Relaxed structures: R-3c Al6Ge5(10-11) on R-3 CaSnF6(01-12)

1 cell of Al6Ge5(10-11) on 2 of CaSnF6(01-12), with [1-10-1] along [20-2-1]; the film is strained by +3.1% and +1.7% in the plane and −2.0% along its normal. The learned potential PET-MAD placed the film on the substrate, for up to three pairs of terminations. DFT then relaxed up to 6 Å on each side of the interface, with the rest of the substrate held and the rest of the film rigid, and the same atoms of each slab alone.

The interface (36 Al, 10 Ca, 60 F, 30 Ge and 10 Sn atoms), relaxed in r2SCAN+rVV10:
146
Lattice="5.1763 5.8886 0 -5.1763 5.8886 0 0 0 56" pbc="T T F"
F -1.663 5.85 7.262
F 3.514 5.85 7.262
F 1.763 3.859 8.379
F -4.145 6.584 8.443
F 1.031 6.584 8.443
F 1.763 9.747 8.379
Sn -2.528 5.557 8.95
Sn 2.648 5.557 8.95
Ca 0.065 2.577 9.066
Ca 0.065 8.466 9.066
F -0.992 4.454 9.571
F -1.737 7.269 9.605
F 3.439 7.269 9.605
F -0.992 10.342 9.571
F -3.291 5.275 10.76
F 1.885 5.275 10.76
F 0.814 2.3 11.117
F 0.814 8.189 11.117
F -1.585 3.021 12.307
F -0.799 6.192 12.299
F 4.377 6.192 12.299
F -1.585 8.909 12.307
Sn 0 2.008 12.892
Ca -2.588 4.952 12.892
Ca 2.588 4.952 12.892
Sn 0 7.896 12.892
F 0.801 3.715 13.488
F -3.581 6.887 13.482
F 1.595 6.887 13.482
F 0.801 9.603 13.488
F -0.794 1.703 14.678
F -0.794 7.591 14.678
F -1.794 4.588 14.97
F 3.382 4.588 14.97
F 1.787 2.576 16.16
F -4.183 5.292 16.166
F 0.993 5.292 16.166
F 1.787 8.464 16.16
Ca 0 1.338 16.755
Sn -2.588 4.283 16.755
Sn 2.588 4.283 16.755
Ca 0 7.227 16.755
F -0.993 3.273 17.345
F -0.993 9.162 17.345
F -1.787 5.99 17.35
F 3.389 5.99 17.35
F -3.382 3.978 18.54
F 1.794 3.978 18.54
F 0.794 0.974 18.832
F 0.794 6.863 18.832
F -0.801 4.851 20.022
F -1.595 7.567 20.028
F 3.581 7.567 20.028
F -0.801 10.739 20.022
Sn 0 0.669 20.618
Ca -2.588 3.614 20.618
Ca 2.588 3.614 20.618
Sn 0 6.558 20.618
F 0.795 2.358 21.239
F -3.6 5.536 21.181
F 1.577 5.517 21.177
F 0.853 8.22 21.242
F -0.923 6.294 22.312
F 4.438 6.151 22.43
F -1.714 3.652 22.725
F -2.016 9.022 22.733
F 1.409 6.268 23.843
F -3.454 6.696 23.934
F 0.992 9.219 23.911
Ca -0.474 5.126 24.179
Sn 2.567 7.93 24.294
F 0.897 3.328 24.446
Ca 0.071 11.136 24.415
Sn -2.526 8.34 24.511
F -0.923 7.284 24.767
F 3.507 4.064 25.214
F -2.208 4.625 25.604
F 4.508 6.259 26.3
F -2.856 7.723 26.428
F 1.801 8.416 26.414
Al -2.498 3.832 27.163
Ge 0.434 5.874 27.66
Al 4.466 6.608 28.029
Ge -0.262 3.348 28.119
Al -3.362 7.848 28.138
Ge -3.746 5.252 28.703
Ge 2.272 6.612 29.32
Al -1.367 6.227 29.444
Ge -2.035 8.78 30.018
Al -2.666 3.152 30.372
Al 0.411 2.797 30.49
Al -0.078 10.367 30.627
Al 1.896 4.968 31.208
Ge -0.846 4.748 31.514
Ge -0.237 0.8 31.806
Al -1.379 7.289 32.05
Ge 0.803 8.629 32.465
Al 2.927 7.293 33.151
Ge -3.462 6.785 33.382
Ge 2.372 4.749 33.715
Al -0.276 4.929 33.923
Al -3.49 4.44 34.313
Al -0.851 9.168 34.552
Al 1.112 2.78 34.94
Ge -1.538 2.967 35.149
Ge -0.89 6.817 35.472
Al 3.078 6.316 35.724
Ge 0.069 10.93 36.279
Al -2.936 6.308 36.835
Ge 1.031 6.828 37.075
Ge 1.695 2.969 37.407
Al -0.943 2.77 37.616
Al 1.015 9.173 37.998
Al 3.649 4.429 38.249
Al 0.434 4.943 38.632
Ge -2.205 4.742 38.839
Ge 3.621 6.776 39.168
Al -2.754 7.291 39.407
Ge -0.583 8.555 39.972
Al 1.585 7.293 40.533
Ge 0.372 0.897 40.764
Ge 1.03 4.749 41.097
Al -1.618 4.929 41.305
Al 0.344 10.328 41.695
Al -2.193 9.168 41.934
Al -0.23 2.78 42.322
Ge 2.296 8.855 42.531
Ge -2.232 6.817 42.854
Al 1.736 6.316 43.106
Ge 3.903 5.041 43.661
Al -4.362 6.354 43.956
Ge -0.296 6.802 44.533
Ge 0.428 3.194 44.688
Al -2.179 2.764 44.979
Al -0.453 9.167 45.479
Al 2.332 4.511 45.862
Ge -3.61 4.747 45.928
Al -1 4.928 46.162
Al 1.189 1.462 46.349
Ge 2.727 6.87 46.769
Al 0.261 7.152 47.335
Ge -2.05 8.541 47.578
Al -3.174 5.729 48.23
Al 0.654 3.319 48.277
Ge -0.365 1.044 48.386
Ge -0.707 5.329 48.715

The strained slab of R-3c Al6Ge5(10-11) alone (36 Al and 30 Ge atoms), relaxed in r2SCAN+rVV10:
66
Lattice="5.1763 5.8886 0 -5.1763 5.8886 0 0 0 34.56" pbc="T T F"
Ge 0.292 2.379 6.671
Al -1.051 4.388 6.978
Ge -0.045 6.655 6.965
Al -2.417 7.915 7.157
Ge -3.515 5.058 7.762
Al 4.483 6.42 7.96
Ge 2.028 6.747 8.608
Al -1.586 6.264 8.98
Al 0.579 2.777 9.236
Ge -2.015 8.868 9.427
Al -2.734 3.233 9.514
Al 0.026 10.319 9.84
Al 1.784 4.949 10.404
Ge -0.816 4.567 10.679
Ge -0.164 0.888 10.831
Al -1.257 7.27 11.393
Ge 0.902 8.573 11.691
Al 2.986 7.246 12.31
Ge -3.404 6.739 12.541
Ge 2.431 4.702 12.874
Al -0.217 4.882 13.082
Al -3.432 4.393 13.472
Al -0.792 9.122 13.711
Al 1.171 2.733 14.099
Ge -1.479 2.92 14.308
Ge -0.832 6.771 14.631
Al 3.137 6.269 14.883
Ge 0.128 10.883 15.438
Al -2.877 6.261 15.994
Ge 1.09 6.781 16.234
Ge 1.754 2.923 16.566
Al -0.885 2.723 16.775
Al 1.074 9.127 17.157
Al 3.707 4.383 17.408
Al 0.492 4.896 17.791
Ge -2.146 4.696 17.998
Ge 3.679 6.729 18.327
Al -2.696 7.245 18.566
Ge -0.524 8.508 19.131
Al 1.644 7.246 19.692
Ge 0.43 0.85 19.923
Ge 1.089 4.702 20.256
Al -1.559 4.882 20.464
Al 0.402 10.282 20.854
Al -2.134 9.122 21.093
Al -0.171 2.733 21.481
Ge 2.355 8.809 21.691
Ge -2.174 6.771 22.014
Al 1.795 6.269 22.265
Ge 3.962 4.995 22.82
Al -4.304 6.308 23.115
Ge -0.237 6.755 23.692
Ge 0.486 3.148 23.847
Al -2.12 2.718 24.138
Al -0.395 9.12 24.638
Al 2.391 4.465 25.021
Ge -3.552 4.7 25.087
Al -0.942 4.882 25.321
Al -3.929 7.304 25.508
Ge 2.786 6.824 25.928
Al 0.32 7.106 26.494
Ge -1.991 8.495 26.737
Al 0.712 3.273 27.436
Al -3.116 5.683 27.389
Ge -0.306 0.998 27.545
Ge -0.648 5.283 27.874
